Relaxed point defects in MgAl28O42 (R3)

Each is one defect in a periodic cell, named by the atoms that it adds and removes. Nearby atoms may have rearranged, and its site needn't be the most stable one. Unless it was free, the lattice is the bulk crystal's, which may come from another functional.

One Al vacancy (Al111Mg4O168, net moment 1 μB), relaxed in r2SCAN:
283
Lattice="9.5644 0 0 -4.7822 8.283 0 19.1288 -11.044 32.1697" pbc="T T T"
Al 2.391 4.127 1.284
Al 7.184 4.113 1.299
Al 4.773 -0.027 1.514
O 5.63 6.836 1.603
O 3.086 -0.055 1.774
O 7.881 -0.051 1.771
O 0.785 1.454 1.767
O 5.568 1.465 1.765
O 3.272 2.72 1.83
O 0.741 4.085 1.842
O 5.511 4.062 1.808
O -1.591 5.576 1.834
O 3.175 5.579 1.84
O 0.86 6.817 1.781
O 8.042 2.716 1.856
Al 9.562 -0.029 2.272
Al 2.382 1.4 2.62
Al 7.156 1.375 2.624
Al 4.787 5.48 2.595
Al 0 5.483 2.669
Al 0.011 2.775 2.899
Al 4.772 2.764 2.931
Al -2.37 6.844 2.886
Al 2.366 6.879 2.882
O 1.524 0.027 3.79
O 4.094 6.908 3.808
O 6.422 0.086 3.934
O 8.712 1.301 3.881
O 3.844 1.351 3.943
O 6.249 5.525 3.925
O -0.756 6.799 3.939
O 1.652 2.627 3.973
O 6.428 2.621 3.958
O -0.716 4.223 3.976
O 4.062 4.255 3.967
O 1.476 5.545 3.965
Al 4.769 -0.021 4.789
Al 7.186 4.122 4.758
Al 2.391 4.154 4.762
Al 9.568 -0.01 4.902
Al 7.143 1.361 5.248
Al 4.814 5.48 5.248
Al 2.416 1.427 5.269
Al 0.004 5.51 5.262
O 5.499 -1.274 6.128
O 10.286 -1.288 6.115
O 3.288 0.001 6.098
O 8.1 0.001 6.12
O 5.506 1.25 6.125
O 10.321 1.245 6.122
O 7.915 2.839 6.103
O 3.137 2.883 6.128
O 0.944 4.142 6.127
O 5.73 4.129 6.118
O 3.148 5.428 6.097
O 7.91 5.396 6.118
Al 7.171 -1.39 6.937
Al 11.96 -1.393 6.936
Al 4.794 2.755 6.945
Al 9.572 2.756 6.933
Al 4.786 -0.006 7.437
Al 2.4 4.137 7.428
Al 7.182 4.132 7.424
Al 9.568 -0.01 7.484
O 6.452 -2.654 8.279
O 11.23 -2.656 8.281
O 8.642 -1.387 8.291
O 13.421 -1.384 8.28
O 6.447 -0.12 8.284
O 11.227 -0.123 8.289
O 4.055 1.485 8.285
O 8.84 1.486 8.287
O 6.253 2.755 8.282
O 11.035 2.753 8.281
O 4.057 4.024 8.283
O 8.837 4.019 8.278
Al 9.573 -2.771 9.116
Al 14.353 -2.768 9.108
Al 7.176 1.375 9.115
Al 11.963 1.376 9.116
Al 7.179 -1.387 9.601
Al 11.962 -1.389 9.6
Al 4.788 2.755 9.6
Al 9.572 2.756 9.598
O 12.89 -2.767 10.447
O 5.52 -1.5 10.448
O 7.913 2.642 10.449
O 10.303 4.248 10.447
O 8.107 -2.766 10.451
O 10.304 -1.5 10.451
O 7.911 0.106 10.451
O 12.693 0.106 10.451
O 5.715 1.376 10.45
O 10.498 1.376 10.45
O 3.131 2.642 10.451
O 5.52 4.247 10.45
Al 4.788 -0.006 11.28
Al 9.571 -0.006 11.283
Al 2.397 4.136 11.28
Al 7.18 4.135 11.28
Al 9.571 -2.766 11.769
Al 14.353 -2.766 11.766
Al 7.181 1.375 11.769
Al 11.962 1.375 11.769
O 8.644 -4.146 12.618
O 13.427 -4.145 12.616
O 11.23 -2.879 12.617
O 16.011 -2.879 12.616
O 8.84 -1.273 12.618
O 13.622 -1.274 12.616
O 6.253 -0.004 12.617
O 11.035 -0.004 12.618
O 8.838 1.262 12.618
O 13.621 1.262 12.617
O 6.449 2.868 12.617
O 11.231 2.868 12.617
Al 7.18 -1.385 13.448
Al 11.963 -1.385 13.448
Al 4.789 2.756 13.448
Al 9.571 2.757 13.448
Al 11.963 -4.146 13.935
Al 16.745 -4.146 13.935
Al 9.572 -0.004 13.937
Al 14.354 -0.004 13.935
O 10.305 -4.259 14.785
O 15.087 -4.258 14.784
O 7.911 -2.653 14.784
O 12.694 -2.653 14.784
O 10.499 -1.383 14.785
O 15.281 -1.383 14.784
O 7.913 -0.117 14.785
O 12.696 -0.117 14.784
O 5.521 1.489 14.784
O 10.303 1.489 14.785
O 8.108 2.758 14.784
O 12.89 2.758 14.785
Al 9.572 -2.765 15.615
Al 14.354 -2.765 15.615
Al 7.181 1.377 15.615
Al 11.963 1.377 15.615
Al 14.354 -5.525 16.103
Al 19.136 -5.525 16.103
Al 11.963 -1.384 16.103
Al 16.745 -1.384 16.103
O 11.23 -5.638 16.952
O 16.013 -5.638 16.952
O 13.623 -4.032 16.952
O 18.405 -4.032 16.952
O 11.036 -2.763 16.952
O 15.818 -2.763 16.952
O 8.839 -1.497 16.952
O 13.621 -1.497 16.952
O 11.232 0.109 16.952
O 16.014 0.109 16.952
O 8.645 1.379 16.952
O 13.427 1.379 16.952
Al 11.963 -4.144 17.782
Al 16.746 -4.144 17.783
Al 9.572 -0.002 17.782
Al 14.354 -0.003 17.783
Al 9.572 -2.763 18.27
Al 14.355 -2.763 18.27
Al 7.181 1.378 18.27
Al 11.964 1.379 18.27
O 12.695 -5.412 19.12
O 17.477 -5.412 19.119
O 10.5 -4.142 19.119
O 15.282 -4.142 19.12
O 12.697 -2.876 19.119
O 17.478 -2.876 19.12
O 10.304 -1.27 19.119
O 15.086 -1.27 19.119
O 8.109 -0.001 19.119
O 12.891 -0.001 19.119
O 10.306 1.266 19.119
O 15.087 1.266 19.12
Al 14.355 -5.524 19.95
Al 11.964 -1.382 19.949
Al 19.137 -5.523 19.95
Al 16.746 -1.382 19.95
Al 11.965 -4.143 20.437
Al 16.745 -4.142 20.438
Al 9.573 -0.002 20.436
Al 14.355 -0.001 20.438
O 13.626 -6.792 21.285
O 18.406 -6.791 21.288
O 15.82 -5.521 21.288
O 20.601 -5.522 21.286
O 13.624 -4.255 21.287
O 18.403 -4.256 21.286
O 11.233 -2.65 21.285
O 16.014 -2.649 21.288
O 13.429 -1.38 21.287
O 18.21 -1.38 21.286
O 11.231 -0.114 21.286
O 16.013 -0.114 21.286
Al 16.747 -6.903 22.118
Al 21.53 -6.903 22.113
Al 14.355 -2.76 22.121
Al 19.136 -2.762 22.114
Al 14.359 -5.519 22.605
Al 19.136 -5.524 22.606
Al 11.965 -1.381 22.603
Al 16.745 -1.382 22.606
O 12.7 -5.635 23.446
O 10.304 -1.493 23.449
O 15.284 -6.9 23.454
O 20.065 -6.905 23.454
O 17.48 -5.634 23.46
O 15.091 -4.026 23.46
O 19.867 -4.028 23.45
O 12.893 -2.759 23.451
O 17.671 -2.76 23.455
O 15.089 -1.492 23.46
O 12.695 0.111 23.455
O 17.476 0.112 23.452
Al 19.135 -8.282 24.292
Al 23.919 -8.284 24.273
Al 16.75 -4.138 24.302
Al 21.529 -4.143 24.273
Al 16.746 -6.9 24.772
Al 21.528 -6.904 24.766
Al 14.363 -2.757 24.779
Al 19.134 -2.758 24.767
O 15.821 -8.287 25.618
O 20.603 -8.284 25.636
O 18.403 -7.02 25.619
O 23.19 -7.009 25.614
O 16.013 -5.402 25.627
O 20.802 -5.408 25.6
O 13.433 -4.131 25.613
O 18.208 -4.128 25.632
O 16.012 -2.867 25.644
O 20.798 -2.867 25.613
O 13.629 -1.275 25.628
O 18.399 -1.269 25.617
Al 14.356 -5.501 26.447
Al 19.14 -5.525 26.443
Al 11.978 -1.393 26.449
Al 16.737 -1.379 26.483
Al 23.918 -8.276 26.906
Al 21.551 -4.13 26.92
Al 19.143 -8.299 26.958
Al 16.718 -4.128 26.979
O 19.89 -4.27 27.74
O 17.468 -8.405 27.768
O 22.285 -8.402 27.777
O 15.095 -6.784 27.767
O 19.878 -6.77 27.766
O 17.676 -5.524 27.772
O 22.465 -5.507 27.754
O 15.094 -4.226 27.841
O 12.651 -2.683 27.842
O 17.461 -2.622 27.824
O 20.017 -1.373 27.78
O 15.247 -1.358 27.864
Al 16.76 -6.899 28.54
Al 21.555 -6.9 28.503
Al 19.135 -2.836 28.485
Al 14.331 -2.745 28.909
Al 26.21 -9.618 29.089
Al 19.146 -5.522 29.148
Al 23.971 -5.53 29.086
Al 21.499 -9.619 29.18
O 25.638 -8.114 29.937
O 20.844 -8.039 29.892
O 22.964 -6.792 29.926
O 18.384 -4.056 29.873
O 18.307 -6.912 29.977
O 15.981 -5.638 30.037
O 20.756 -5.447 30.018
O 20.361 -2.566 29.993
O 18.034 -10.005 30.085
O 23.451 -4.18 30.118
O 15.705 -2.399 30.184
O 22.955 -9.674 30.268
Mg 21.724 -3.738 30.637
Mg 19.264 -8.75 30.752
Mg 23.944 -8.151 30.884
Al 16.875 -6.831 31.002
Al 21.48 -6.747 30.979
Al 18.861 -2.824 30.959
Mg 15.514 -4.021 31.288
